Relaxed structures from a DFT study of H at the coherent interface of Ir(111) with Ru(0001)

They can include metastable forms and reference structures, such as a clean host or a free molecule. Learned potentials proposed many of the starting structures, and made any amorphous part.

A periodic cell (HIr108), relaxed in r2SCAN:
109
Lattice="11.5349 0 0 0 11.5349 0 0 0 11.5349" pbc="T T T"
Ir 5.767 5.771 0
Ir 9.609 5.77 0
Ir 7.688 7.691 0
Ir 5.767 9.612 0
Ir 9.609 9.612 0
H 1.916 1.921 1.922
Ir 3.888 1.924 1.922
Ir 7.688 1.924 1.922
Ir 11.488 1.924 1.922
Ir 5.768 3.85 1.922
Ir 9.608 3.849 1.922
Ir 1.921 3.891 1.922
Ir 3.846 5.771 1.922
Ir 7.688 5.768 1.922
Ir 11.53 5.771 1.922
Ir 1.921 7.691 1.922
Ir 5.764 7.691 1.922
Ir 9.612 7.691 1.922
Ir 3.847 9.611 1.922
Ir 7.688 9.614 1.922
Ir 11.53 9.611 1.922
Ir 1.921 11.491 1.922
Ir 5.768 11.533 1.922
Ir 9.608 11.532 1.922
Ir 7.688 0 3.846
Ir 5.768 1.923 3.848
Ir 9.608 1.924 3.848
Ir 7.688 3.848 3.846
Ir 1.921 5.771 3.848
Ir 5.767 5.77 3.845
Ir 9.609 5.77 3.845
Ir 3.845 7.691 3.846
Ir 7.688 7.691 3.844
Ir 11.532 7.691 3.846
Ir 1.92 9.611 3.848
Ir 5.767 9.612 3.845
Ir 9.609 9.612 3.845
Ir 1.921 1.924 3.89
Ir 3.85 3.853 3.852
Ir 11.526 3.853 3.852
Ir 3.85 11.529 3.852
Ir 11.526 11.529 3.852
Ir 5.767 0.001 5.769
Ir 9.609 0.001 5.769
Ir 3.846 1.923 5.77
Ir 7.688 1.924 5.766
Ir 11.53 1.923 5.77
Ir 1.921 3.85 5.77
Ir 5.767 3.846 5.769
Ir 9.609 3.846 5.769
Ir 3.843 5.77 5.769
Ir 7.688 5.769 5.768
Ir 11.533 5.771 5.769
Ir 1.921 7.691 5.766
Ir 5.766 7.691 5.768
Ir 9.61 7.691 5.768
Ir 3.843 9.612 5.769
Ir 7.688 9.613 5.767
Ir 11.533 9.612 5.769
Ir 1.921 11.533 5.77
Ir 3.845 0 7.69
Ir 7.688 0.001 7.69
Ir 11.532 -0.001 7.69
Ir 1.921 1.924 7.69
Ir 5.764 1.924 7.69
Ir 9.612 1.923 7.69
Ir 3.845 3.848 7.69
Ir 7.688 3.846 7.69
Ir 11.532 3.847 7.69
Ir 1.921 5.768 7.69
Ir 5.766 5.769 7.69
Ir 9.61 5.769 7.69
Ir 3.843 7.691 7.69
Ir 7.688 7.691 7.69
Ir 11.533 7.691 7.69
Ir 1.921 9.615 7.69
Ir 5.766 9.613 7.69
Ir 9.61 9.613 7.69
Ir 5.767 0.001 9.61
Ir 9.609 0.001 9.61
Ir 3.846 1.924 9.61
Ir 7.688 1.924 9.613
Ir 11.53 1.924 9.61
Ir 1.921 3.849 9.61
Ir 5.767 3.846 9.611
Ir 9.609 3.846 9.61
Ir 3.843 5.771 9.61
Ir 7.688 5.769 9.612
Ir 11.533 5.77 9.61
Ir 1.921 7.691 9.613
Ir 5.766 7.691 9.612
Ir 9.61 7.691 9.612
Ir 3.843 9.612 9.61
Ir 7.688 9.613 9.612
Ir 11.533 9.612 9.611
Ir 1.92 11.533 9.61
Ir 7.688 0 11.533
Ir 1.921 1.924 11.49
Ir 5.768 1.923 11.532
Ir 9.608 1.924 11.531
Ir 7.688 3.847 11.533
Ir 3.85 3.853 11.528
Ir 11.526 3.853 11.528
Ir 1.921 5.771 11.531
Ir 3.844 7.691 11.533
Ir 11.532 7.691 11.533
Ir 1.921 9.611 11.531
Ir 3.85 11.529 11.527
Ir 11.526 11.529 11.528

A periodic cell (HIr108), relaxed in r2SCAN:
109
Lattice="11.5349 0 0 0 11.5349 0 0 0 11.5349" pbc="T T T"
Ir 7.688 0.002 0.001
Ir 5.769 1.925 0.001
Ir 7.689 3.849 0
Ir 3.857 3.859 0.001
Ir 1.923 5.772 0
Ir 5.768 5.771 0
Ir 9.611 5.772 0.001
Ir 0.001 7.691 0
Ir 3.846 7.691 0
Ir 7.69 7.692 0
Ir 5.769 9.614 0
Ir 9.601 9.603 0.001
H 0.964 0.963 0.962
Ir 5.769 0.003 1.923
Ir 9.607 0 1.926
Ir 3.852 1.928 1.926
Ir 7.688 1.925 1.923
Ir 5.769 3.849 1.923
Ir 1.926 3.854 1.926
Ir 9.601 3.859 1.922
Ir 0 5.772 1.923
Ir 3.846 5.771 1.923
Ir 7.69 5.77 1.923
Ir 1.923 7.69 1.923
Ir 5.768 7.692 1.923
Ir 9.612 7.691 1.923
Ir 3.857 9.604 1.923
Ir 7.689 9.613 1.923
Ir 11.532 9.608 1.927
Ir 11.476 1.985 1.981
Ir 1.982 11.478 1.982
Ir 7.689 0.003 3.847
Ir 5.769 1.925 3.847
Ir 3.845 3.848 3.846
Ir 7.687 3.849 3.847
Ir 1.923 5.771 3.847
Ir 5.768 5.77 3.845
Ir 9.611 5.774 3.847
Ir 0 7.691 3.847
Ir 3.847 7.688 3.847
Ir 7.69 7.692 3.846
Ir 5.772 9.613 3.847
Ir 9.613 9.615 3.846
Ir 3.856 0.003 3.857
Ir 11.532 0 3.852
Ir 1.926 1.928 3.852
Ir 9.602 1.924 3.857
Ir 0.001 3.859 3.857
Ir 1.922 9.604 3.857
Ir 1.923 0.003 5.77
Ir 5.768 0.002 5.768
Ir 9.611 0.002 5.77
Ir 0 1.925 5.77
Ir 3.847 1.925 5.769
Ir 7.69 1.926 5.769
Ir 1.923 3.849 5.769
Ir 5.768 3.847 5.768
Ir 9.611 3.849 5.772
Ir 0 5.771 5.768
Ir 3.845 5.77 5.768
Ir 7.69 5.771 5.769
Ir 1.923 7.692 5.769
Ir 5.768 7.692 5.769
Ir 9.613 7.692 5.768
Ir 0 9.614 5.769
Ir 3.847 9.613 5.772
Ir 7.69 9.615 5.768
Ir 0 0.002 7.689
Ir 3.846 0.003 7.689
Ir 7.689 0.002 7.69
Ir 1.923 1.925 7.689
Ir 5.768 1.926 7.691
Ir 9.611 1.925 7.689
Ir 0 3.849 7.689
Ir 3.847 3.849 7.686
Ir 7.69 3.848 7.69
Ir 1.923 5.77 7.69
Ir 5.768 5.77 7.69
Ir 9.613 5.77 7.69
Ir -0.001 7.693 7.69
Ir 3.845 7.692 7.69
Ir 7.69 7.692 7.69
Ir 1.923 9.614 7.689
Ir 5.768 9.615 7.69
Ir 9.611 9.613 7.687
Ir 1.925 -0.001 9.607
Ir 5.769 0.002 9.612
Ir 9.601 0.003 9.602
Ir 3.856 1.924 9.602
Ir 7.689 1.925 9.611
Ir 11.533 1.928 9.607
Ir 5.772 3.849 9.611
Ir 9.613 3.848 9.613
Ir 1.922 3.859 9.602
Ir 0 5.772 9.611
Ir 3.847 5.774 9.611
Ir 7.69 5.77 9.613
Ir 1.923 7.691 9.612
Ir 5.768 7.692 9.613
Ir 9.611 7.689 9.611
Ir 0.001 9.604 9.602
Ir 3.846 9.615 9.613
Ir 7.686 9.614 9.612
Ir 3.851 0 11.532
Ir 9.607 1.928 11.533
Ir 1.981 1.985 11.477
Ir 11.532 3.854 11.533
Ir 1.926 9.609 11.532
Ir 11.475 11.479 11.477

A periodic cell (HIr107), relaxed in r2SCAN:
108
Lattice="11.5349 0 0 0 11.5349 0 0 0 11.5349" pbc="T T T"
H 6.959 0.733 0.731
Ir 1.927 -0.001 1.916
Ir 0.001 1.922 1.918
Ir 3.853 1.92 1.916
Ir 7.729 1.913 1.909
Ir 1.928 3.844 1.92
Ir 5.773 3.841 1.917
Ir 9.615 3.842 1.917
Ir 0.004 5.765 1.922
Ir 3.849 5.766 1.919
Ir 7.694 5.767 1.916
Ir 1.929 7.689 1.922
Ir 5.772 7.692 1.918
Ir 9.617 7.692 1.918
Ir 0.001 9.612 1.918
Ir 3.85 9.612 1.918
Ir 7.701 9.624 1.897
Ir 5.78 11.499 1.91
Ir 9.605 11.527 1.897
Ir 0.002 -0.001 3.838
Ir 3.845 0.001 3.845
Ir 1.927 1.923 3.84
Ir 5.773 1.921 3.838
Ir 9.615 1.921 3.838
Ir 0.003 3.842 3.839
Ir 3.852 3.841 3.837
Ir 7.692 3.849 3.845
Ir 1.926 5.766 3.841
Ir 5.77 5.765 3.841
Ir 9.618 5.767 3.844
Ir 0.003 7.691 3.838
Ir 3.851 7.69 3.839
Ir 7.694 7.691 3.838
Ir 1.926 9.61 3.843
Ir 5.772 9.613 3.839
Ir 9.618 9.61 3.837
Ir 7.7 11.527 3.823
Ir 1.921 0.001 5.769
Ir 5.773 -0.001 5.763
Ir 0.004 1.925 5.761
Ir 3.849 1.923 5.762
Ir 7.695 1.92 5.763
Ir 1.927 3.844 5.763
Ir 5.77 3.844 5.762
Ir 9.618 3.847 5.764
Ir 0.006 5.766 5.762
Ir 3.849 5.767 5.763
Ir 7.692 5.772 5.769
Ir 1.927 7.688 5.763
Ir 5.768 7.689 5.761
Ir 9.619 7.687 5.764
Ir 0.006 9.609 5.764
Ir 3.846 9.61 5.764
Ir 7.694 9.612 5.763
Ir 9.616 11.534 5.763
Ir 3.852 -0.001 7.687
Ir 11.533 0 7.691
Ir 1.928 1.925 7.685
Ir 5.772 1.921 7.689
Ir 9.617 1.921 7.689
Ir 0.002 3.841 7.687
Ir 3.85 3.842 7.686
Ir 7.694 3.841 7.688
Ir 1.927 5.767 7.684
Ir 5.768 5.765 7.685
Ir 9.62 5.768 7.684
Ir 0.001 7.692 7.688
Ir 3.852 7.691 7.687
Ir 7.694 7.694 7.691
Ir 1.926 9.609 7.684
Ir 5.772 9.612 7.689
Ir 9.616 9.612 7.69
Ir 7.696 11.533 7.71
Ir 1.927 -0.001 9.608
Ir 9.588 -0.001 9.636
Ir 0.001 1.921 9.608
Ir 3.851 1.921 9.609
Ir 7.701 1.9 9.62
Ir 1.926 3.847 9.606
Ir 5.771 3.843 9.609
Ir 9.618 3.841 9.606
Ir 0.005 5.767 9.605
Ir 3.847 5.767 9.606
Ir 7.694 5.767 9.609
Ir 1.926 7.688 9.605
Ir 5.773 7.693 9.608
Ir 9.616 7.693 9.609
Ir -0.001 9.612 9.609
Ir 3.852 9.61 9.606
Ir 7.694 9.641 9.637
Ir 5.793 11.527 9.62
Ir 1.927 1.92 11.531
Ir 5.781 1.913 11.495
Ir 9.605 1.899 11.524
Ir 0.002 3.841 11.531
Ir 3.845 3.848 11.532
Ir 7.701 3.825 11.524
Ir 1.921 5.772 11.533
Ir 5.773 5.766 11.53
Ir 9.616 5.767 11.531
Ir 3.852 7.691 11.531
Ir 7.696 7.715 11.529
Ir 11.533 7.695 11.532
Ir 1.926 9.611 11.53
Ir 5.793 9.624 11.524
Ir 9.586 9.642 11.531
Ir 3.867 11.528 11.525
Ir 11.514 11.532 11.528

A periodic cell (HIr72Ru48), relaxed in r2SCAN with the first 24 atoms held:
121
Lattice="8.1561 4.7089 0 -8.1561 4.7089 0 0 0 21.8295" pbc="T T T"
Ru -1.365 2.355 18.34
Ru 1.353 2.355 18.34
Ru 4.072 2.355 18.34
Ru -5.443 4.709 18.34
Ru -2.725 4.709 18.34
Ru -0.006 4.709 18.34
Ru 2.713 4.709 18.34
Ru 5.431 4.709 18.34
Ru 8.15 4.709 18.34
Ru -1.365 7.064 18.34
Ru 1.353 7.064 18.34
Ru 4.072 7.064 18.34
Ir -0.006 1.57 20.512
Ir 2.712 1.57 20.512
Ir -4.084 3.924 20.512
Ir -1.365 3.924 20.512
Ir 1.353 3.924 20.512
Ir 4.072 3.924 20.512
Ir 6.791 3.924 20.512
Ir -2.725 6.279 20.512
Ir -0.006 6.279 20.512
Ir 2.713 6.279 20.512
Ir 5.431 6.279 20.512
Ir 1.353 8.633 20.512
Ir 1.353 0.785 0.93
Ir -2.725 3.14 0.93
Ir -0.006 3.14 0.93
Ir 2.713 3.14 0.93
Ir 5.432 3.14 0.93
Ir -4.084 5.494 0.93
Ir -1.365 5.494 0.93
Ir 1.353 5.494 0.93
Ir 4.072 5.494 0.93
Ir 6.791 5.494 0.93
Ir -0.006 7.849 0.93
Ir 2.713 7.849 0.93
Ir -1.365 2.355 3.143
Ir 1.354 2.355 3.143
Ir 4.073 2.355 3.144
Ir -5.443 4.71 3.143
Ir -2.725 4.71 3.142
Ir -0.006 4.709 3.142
Ir 2.713 4.709 3.142
Ir 5.433 4.71 3.142
Ir 8.151 4.71 3.143
Ir -1.364 7.064 3.142
Ir 1.354 7.064 3.143
Ir 4.072 7.064 3.142
Ir -0.009 1.57 5.358
Ir 2.713 1.57 5.358
Ir -4.085 3.923 5.358
Ir -1.367 3.924 5.359
Ir 1.352 3.925 5.358
Ir 4.071 3.924 5.359
Ir 6.788 3.923 5.358
Ir -2.725 6.278 5.359
Ir -0.008 6.278 5.359
Ir 2.712 6.278 5.359
Ir 5.429 6.277 5.359
Ir 1.352 8.631 5.358
Ir 1.352 0.785 7.563
Ir -2.725 3.139 7.571
Ir -0.007 3.139 7.573
Ir 2.712 3.139 7.573
Ir 5.43 3.139 7.571
Ir -4.085 5.494 7.573
Ir -1.366 5.493 7.571
Ir 1.352 5.494 7.571
Ir 4.071 5.493 7.571
Ir 6.79 5.494 7.573
Ir -0.007 7.848 7.573
Ir 2.711 7.848 7.573
Ir -1.375 2.36 9.818
Ir 1.353 2.391 9.798
Ir 4.082 2.36 9.818
Ir -5.412 4.691 9.798
Ir -2.72 4.711 9.826
Ir -0.01 4.712 9.826
Ir 2.717 4.712 9.826
Ir 5.427 4.711 9.826
Ir 8.118 4.691 9.798
Ir -1.366 7.059 9.826
Ir 1.353 7.052 9.818
Ir 4.073 7.059 9.826
H 1.348 0.782 11.007
Ru -0.042 1.587 12.017
Ru 2.742 1.587 12.017
Ru -4.08 3.918 12.001
Ru -1.369 3.919 11.998
Ru 1.35 3.931 12.001
Ru 4.069 3.919 11.998
Ru 6.779 3.918 12.001
Ru -2.731 6.279 11.998
Ru -0.006 6.278 11.998
Ru 2.706 6.278 11.998
Ru 5.431 6.279 11.998
Ru 1.35 8.594 12.017
Ru -1.372 2.356 14.121
Ru 1.351 2.358 14.115
Ru 4.075 2.356 14.121
Ru -5.442 4.706 14.115
Ru -2.726 4.708 14.111
Ru -0.009 4.709 14.111
Ru 2.711 4.709 14.111
Ru 5.428 4.708 14.111
Ru 8.144 4.705 14.115
Ru -1.368 7.061 14.111
Ru 1.351 7.057 14.121
Ru 4.071 7.061 14.111
Ru -0.008 1.569 16.231
Ru 2.711 1.569 16.231
Ru -4.085 3.923 16.232
Ru -1.367 3.925 16.232
Ru 1.352 3.924 16.232
Ru 4.071 3.925 16.232
Ru 6.788 3.923 16.232
Ru -2.725 6.278 16.232
Ru -0.009 6.277 16.232
Ru 2.712 6.277 16.232
Ru 5.428 6.277 16.232
Ru 1.352 8.632 16.231

A periodic cell (HIr72Ru48), relaxed in r2SCAN with the first 24 atoms held:
121
Lattice="8.1561 4.7089 0 -8.1561 4.7089 0 0 0 21.8295" pbc="T T T"
Ru -1.365 2.355 18.34
Ru 1.353 2.355 18.34
Ru 4.072 2.355 18.34
Ru -5.443 4.709 18.34
Ru -2.725 4.709 18.34
Ru -0.006 4.709 18.34
Ru 2.713 4.709 18.34
Ru 5.431 4.709 18.34
Ru 8.15 4.709 18.34
Ru -1.365 7.064 18.34
Ru 1.353 7.064 18.34
Ru 4.072 7.064 18.34
Ir -0.006 1.57 20.512
Ir 2.712 1.57 20.512
Ir -4.084 3.924 20.512
Ir -1.365 3.924 20.512
Ir 1.353 3.924 20.512
Ir 4.072 3.924 20.512
Ir 6.791 3.924 20.512
Ir -2.725 6.279 20.512
Ir -0.006 6.279 20.512
Ir 2.713 6.279 20.512
Ir 5.431 6.279 20.512
Ir 1.353 8.633 20.512
Ir 1.353 0.785 0.929
Ir -2.724 3.139 0.929
Ir -0.006 3.14 0.929
Ir 2.713 3.14 0.929
Ir 5.432 3.14 0.929
Ir -4.084 5.494 0.929
Ir -1.365 5.494 0.929
Ir 1.353 5.494 0.929
Ir 4.073 5.494 0.929
Ir 6.791 5.494 0.929
Ir -0.006 7.849 0.929
Ir 2.713 7.848 0.929
Ir -1.365 2.355 3.141
Ir 1.354 2.355 3.141
Ir 4.072 2.355 3.14
Ir -5.443 4.71 3.141
Ir -2.724 4.71 3.14
Ir -0.005 4.709 3.141
Ir 2.713 4.71 3.14
Ir 5.432 4.71 3.141
Ir 8.151 4.71 3.142
Ir -1.365 7.064 3.141
Ir 1.354 7.064 3.141
Ir 4.072 7.064 3.141
Ir -0.007 1.569 5.358
Ir 2.711 1.569 5.356
Ir -4.086 3.924 5.355
Ir -1.367 3.923 5.355
Ir 1.352 3.923 5.355
Ir 4.071 3.924 5.354
Ir 6.79 3.924 5.358
Ir -2.725 6.278 5.354
Ir -0.007 6.278 5.356
Ir 2.711 6.278 5.355
Ir 5.43 6.278 5.356
Ir 1.352 8.633 5.358
Ir 1.353 0.785 7.573
Ir -2.726 3.14 7.566
Ir -0.007 3.14 7.568
Ir 2.713 3.14 7.566
Ir 5.429 3.138 7.568
Ir -4.084 5.494 7.566
Ir -1.367 5.492 7.566
Ir 1.353 5.492 7.566
Ir 4.069 5.493 7.566
Ir 6.789 5.494 7.573
Ir -0.007 7.847 7.573
Ir 2.713 7.847 7.568
Ir -1.37 2.362 9.81
Ir 1.358 2.362 9.81
Ir 4.068 2.353 9.815
Ir -5.435 4.71 9.81
Ir -2.725 4.709 9.818
Ir -0.006 4.713 9.815
Ir 2.712 4.709 9.818
Ir 5.423 4.709 9.81
Ir 8.149 4.709 9.818
Ir -1.369 7.056 9.81
Ir 1.357 7.056 9.81
Ir 4.076 7.061 9.815
Ru 2.706 1.566 11.992
Ru -0.009 1.662 11.964
Ru -4.084 3.924 11.994
Ru -1.373 3.924 11.994
Ru 1.354 3.924 11.994
Ru 4.065 3.925 11.994
Ru 6.705 3.875 11.964
Ru -2.728 6.272 11.994
Ru -0.009 6.28 11.992
Ru 2.709 6.272 11.994
Ru 5.431 6.275 11.992
Ru 1.432 8.585 11.964
H 8.145 4.706 12.47
Ru -1.371 2.361 14.114
Ru 1.355 2.36 14.115
Ru 4.069 2.353 14.108
Ru -5.438 4.707 14.115
Ru -2.727 4.708 14.108
Ru -0.008 4.709 14.108
Ru 2.711 4.708 14.108
Ru 5.422 4.707 14.115
Ru -1.372 7.056 14.115
Ru 1.356 7.056 14.114
Ru 4.071 7.062 14.108
Ru 8.148 4.708 14.197
Ru -0.007 1.581 16.239
Ru 2.712 1.57 16.231
Ru -4.083 3.923 16.232
Ru -1.368 3.925 16.231
Ru 1.353 3.926 16.232
Ru 4.068 3.923 16.231
Ru 6.778 3.917 16.239
Ru -2.728 6.276 16.232
Ru -0.008 6.276 16.23
Ru 2.712 6.276 16.231
Ru 5.428 6.279 16.23
Ru 1.362 8.627 16.239

A periodic cell (HIr72Ru48), relaxed in r2SCAN with the first 24 atoms held:
121
Lattice="8.1561 4.7089 0 -8.1561 4.7089 0 0 0 21.8295" pbc="T T T"
Ru -1.365 2.355 18.34
Ru 1.353 2.355 18.34
Ru 4.072 2.355 18.34
Ru -5.443 4.709 18.34
Ru -2.725 4.709 18.34
Ru -0.006 4.709 18.34
Ru 2.713 4.709 18.34
Ru 5.431 4.709 18.34
Ru 8.15 4.709 18.34
Ru -1.365 7.064 18.34
Ru 1.353 7.064 18.34
Ru 4.072 7.064 18.34
Ir -0.006 1.57 20.512
Ir 2.712 1.57 20.512
Ir -4.084 3.924 20.512
Ir -1.365 3.924 20.512
Ir 1.353 3.924 20.512
Ir 4.072 3.924 20.512
Ir 6.791 3.924 20.512
Ir -2.725 6.279 20.512
Ir -0.006 6.279 20.512
Ir 2.713 6.279 20.512
Ir 5.431 6.279 20.512
Ir 1.353 8.633 20.512
Ir 1.354 0.785 0.929
Ir -2.724 3.14 0.929
Ir -0.006 3.139 0.929
Ir 2.713 3.14 0.929
Ir 5.432 3.14 0.929
Ir -4.084 5.494 0.929
Ir -1.365 5.494 0.929
Ir 1.354 5.494 0.929
Ir 4.072 5.494 0.929
Ir 6.791 5.494 0.929
Ir -0.006 7.848 0.929
Ir 2.713 7.849 0.929
Ir -1.365 2.355 3.142
Ir 1.355 2.355 3.142
Ir 4.074 2.356 3.139
Ir -5.443 4.71 3.142
Ir -2.724 4.71 3.141
Ir -0.005 4.708 3.139
Ir 2.714 4.71 3.141
Ir 5.432 4.71 3.142
Ir 8.151 4.71 3.141
Ir -1.364 7.064 3.142
Ir 1.354 7.064 3.142
Ir 4.071 7.065 3.139
Ir -0.007 1.571 5.354
Ir 2.712 1.57 5.355
Ir -4.084 3.923 5.357
Ir -1.367 3.925 5.357
Ir 1.352 3.925 5.357
Ir 4.07 3.923 5.357
Ir 6.788 3.923 5.355
Ir -2.727 6.278 5.357
Ir -0.007 6.277 5.356
Ir 2.712 6.278 5.357
Ir 5.429 6.278 5.356
Ir 1.354 8.632 5.354
Ir 1.358 0.788 7.563
Ir -2.726 3.14 7.569
Ir -0.007 3.141 7.572
Ir 2.712 3.14 7.569
Ir 5.429 3.138 7.571
Ir -4.084 5.493 7.569
Ir -1.367 5.493 7.569
Ir 1.353 5.493 7.569
Ir 4.07 5.493 7.569
Ir 6.785 5.497 7.563
Ir -0.007 7.842 7.563
Ir 2.713 7.847 7.572
Ir 8.15 4.709 9.724
Ir -1.371 2.365 9.816
Ir 1.36 2.365 9.817
Ir 4.07 2.354 9.821
Ir -5.431 4.71 9.817
Ir -2.725 4.709 9.823
Ir -0.006 4.712 9.821
Ir 2.713 4.709 9.823
Ir 5.42 4.71 9.817
Ir -1.37 7.053 9.817
Ir 1.359 7.054 9.816
Ir 4.074 7.062 9.821
H 8.145 4.706 11.462
Ru 2.705 1.566 11.998
Ru -0.009 1.66 12.028
Ru -4.084 3.924 11.996
Ru -1.372 3.924 11.997
Ru 1.353 3.924 11.996
Ru 4.066 3.924 11.997
Ru 6.706 3.876 12.029
Ru -2.728 6.273 11.996
Ru -0.009 6.282 11.998
Ru 2.709 6.273 11.997
Ru 5.432 6.275 11.998
Ru 1.43 8.586 12.028
Ru -1.376 2.361 14.122
Ru 1.36 2.361 14.122
Ru 4.068 2.352 14.113
Ru -5.435 4.712 14.122
Ru -2.727 4.708 14.111
Ru -0.008 4.711 14.113
Ru 2.71 4.708 14.111
Ru 5.418 4.712 14.122
Ru 8.148 4.708 14.107
Ru -1.37 7.051 14.122
Ru 1.354 7.052 14.122
Ru 4.072 7.061 14.113
Ru -0.007 1.569 16.229
Ru 2.712 1.569 16.233
Ru -4.083 3.923 16.234
Ru -1.368 3.926 16.234
Ru 1.353 3.926 16.234
Ru 4.068 3.923 16.234
Ru 6.789 3.924 16.229
Ru -2.728 6.276 16.234
Ru -0.008 6.277 16.233
Ru 2.713 6.276 16.234
Ru 5.429 6.278 16.233
Ru 1.352 8.633 16.229

A periodic cell (HIr72Ru48), relaxed in r2SCAN with the first 24 atoms held:
121
Lattice="8.1561 4.7089 0 -8.1561 4.7089 0 0 0 21.8295" pbc="T T T"
Ru -1.365 2.355 18.34
Ru 1.353 2.355 18.34
Ru 4.072 2.355 18.34
Ru -5.443 4.709 18.34
Ru -2.725 4.709 18.34
Ru -0.006 4.709 18.34
Ru 2.713 4.709 18.34
Ru 5.431 4.709 18.34
Ru 8.15 4.709 18.34
Ru -1.365 7.064 18.34
Ru 1.353 7.064 18.34
Ru 4.072 7.064 18.34
Ir -0.006 1.57 20.512
Ir 2.712 1.57 20.512
Ir -4.084 3.924 20.512
Ir -1.365 3.924 20.512
Ir 1.353 3.924 20.512
Ir 4.072 3.924 20.512
Ir 6.791 3.924 20.512
Ir -2.725 6.279 20.512
Ir -0.006 6.279 20.512
Ir 2.713 6.279 20.512
Ir 5.431 6.279 20.512
Ir 1.353 8.633 20.512
Ir 1.354 0.785 0.93
Ir -2.724 3.14 0.93
Ir -0.006 3.139 0.93
Ir 2.713 3.14 0.93
Ir 5.432 3.14 0.93
Ir -4.084 5.495 0.929
Ir -1.365 5.494 0.929
Ir 1.354 5.494 0.929
Ir 4.073 5.495 0.929
Ir 6.791 5.494 0.93
Ir -0.006 7.848 0.93
Ir 2.713 7.849 0.929
Ir -1.366 2.356 3.142
Ir 1.356 2.356 3.142
Ir 4.074 2.355 3.143
Ir -5.442 4.709 3.142
Ir -2.724 4.71 3.143
Ir -0.005 4.71 3.142
Ir 2.714 4.71 3.143
Ir 5.432 4.709 3.142
Ir 8.151 4.708 3.142
Ir -1.365 7.064 3.143
Ir 1.355 7.064 3.143
Ir 4.072 7.064 3.143
Ir -0.007 1.569 5.347
Ir 2.714 1.571 5.357
Ir -4.085 3.924 5.359
Ir -1.369 3.924 5.357
Ir 1.355 3.924 5.357
Ir 4.071 3.924 5.359
Ir 6.791 3.921 5.357
Ir -2.726 6.278 5.358
Ir -0.007 6.278 5.359
Ir 2.712 6.278 5.358
Ir 5.429 6.28 5.357
Ir 1.352 8.63 5.357
Ir -2.734 3.144 7.574
Ir 2.721 3.144 7.575
Ir -0.007 3.183 7.554
Ir -6.766 5.471 7.554
Ir -4.081 5.497 7.577
Ir -1.37 5.495 7.577
Ir 1.357 5.495 7.577
Ir 4.069 5.496 7.577
Ir 6.753 5.472 7.555
Ir -2.724 7.844 7.577
Ir -0.007 7.838 7.574
Ir 2.711 7.843 7.577
H 0.008 1.578 8.55
Ir 4.074 2.352 9.83
Ir -5.436 4.705 9.834
Ir -2.722 4.712 9.829
Ir -0.006 4.718 9.834
Ir 2.711 4.713 9.83
Ir 5.425 4.705 9.834
Ir -1.369 7.064 9.83
Ir 1.357 7.064 9.829
Ir 4.071 7.061 9.83
Ir -1.393 2.371 9.856
Ir 1.382 2.371 9.857
Ir -0.006 9.386 9.856
Ru -0.009 1.568 12.012
Ru 2.713 1.566 12.004
Ru -4.087 3.923 12.004
Ru -1.369 3.927 12.004
Ru 1.351 3.927 12.004
Ru 4.07 3.923 12.004
Ru 6.784 3.921 12.003
Ru -2.727 6.277 12.004
Ru -0.009 6.277 12.004
Ru 2.71 6.277 12.004
Ru 5.425 6.275 12.003
Ru 1.354 8.629 12.004
Ru -1.368 2.354 14.114
Ru 1.352 2.354 14.115
Ru 4.07 2.353 14.113
Ru -5.445 4.708 14.115
Ru -2.727 4.708 14.113
Ru -0.008 4.709 14.115
Ru 2.711 4.708 14.113
Ru 5.429 4.708 14.115
Ru 8.148 4.708 14.114
Ru -1.368 7.062 14.113
Ru 1.352 7.062 14.113
Ru 4.07 7.062 14.113
Ru -0.008 1.569 16.234
Ru 2.712 1.569 16.232
Ru -4.085 3.923 16.233
Ru -1.367 3.924 16.232
Ru 1.352 3.924 16.232
Ru 4.07 3.923 16.233
Ru 6.789 3.923 16.232
Ru -2.726 6.278 16.232
Ru -0.007 6.278 16.233
Ru 2.711 6.278 16.232
Ru 5.43 6.278 16.233
Ru 1.352 8.632 16.232
